Relaxed surfaces of Ge5S16Si3 (P1)

Miller indices refer to the conventional cell with roughly a = 6.9 Å, b = 6.9 Å, c = 12.3 Å, alpha = 81.7°, beta = 98.3°, gamma = 90.0°. A slab's termination, or an adsorbate's site, needn't be the most stable one. Unless it was free, the lattice is the bulk crystal's, which may come from another functional.

A (001) slab (Ge5S16Si3), relaxed in r2SCAN+rVV10 with the first 8 atoms held:
24
Lattice="6.896 0 0 -0.0016 6.9181 0 0 0 25.1298" pbc="T T F"
Si 0.435 0.512 10.697
Ge 0.435 3.894 10.661
S 0.433 5.704 11.985
S 0.435 2.157 12.081
S 3.883 0.466 12.831
S 3.886 3.932 12.89
Ge 3.876 2.175 14.26
Ge 3.89 5.682 14.268
S 0.436 2.132 6.956
S 3.884 2.106 7.032
Si 2.128 2.16 8.302
Si 5.64 2.16 8.301
S 2.262 3.967 9.407
S 5.507 3.968 9.403
S 2.204 0.418 9.519
S 5.563 0.419 9.519
S 2.015 2.245 15.458
S 5.756 5.615 15.459
S 5.659 2.354 15.557
S 2.107 5.505 15.564
Ge 2.186 0.457 16.745
Ge 5.584 0.487 16.743
S 0.437 0.476 18.117
S 3.886 0.471 18.182

A (001) slab (Ge5S16Si3), relaxed in r2SCAN+rVV10 with the first 8 atoms held:
24
Lattice="6.896 0 0 -0.0016 6.9181 0 0 0 25.1965" pbc="T T F"
Ge 2.182 0.464 10.858
Ge 5.582 0.479 10.865
S 0.437 0.474 12.236
S 3.879 0.47 12.298
S 5.615 3.923 13.115
S 2.162 3.887 13.188
Si 0.41 3.935 14.463
Si 3.918 3.934 14.458
S 3.886 0.471 6.949
S 3.888 3.931 7.015
Ge 3.865 2.175 8.384
Ge 3.904 5.685 8.386
S 1.983 2.233 9.547
S 5.783 5.63 9.554
S 5.63 2.364 9.698
S 2.135 5.496 9.694
S 0.546 5.735 15.582
S 3.782 5.734 15.579
S 0.484 2.191 15.682
S 3.843 2.193 15.679
Ge 5.611 5.664 16.821
Si 5.611 2.284 16.857
S 5.609 0.559 18.143
S 5.611 3.927 18.242
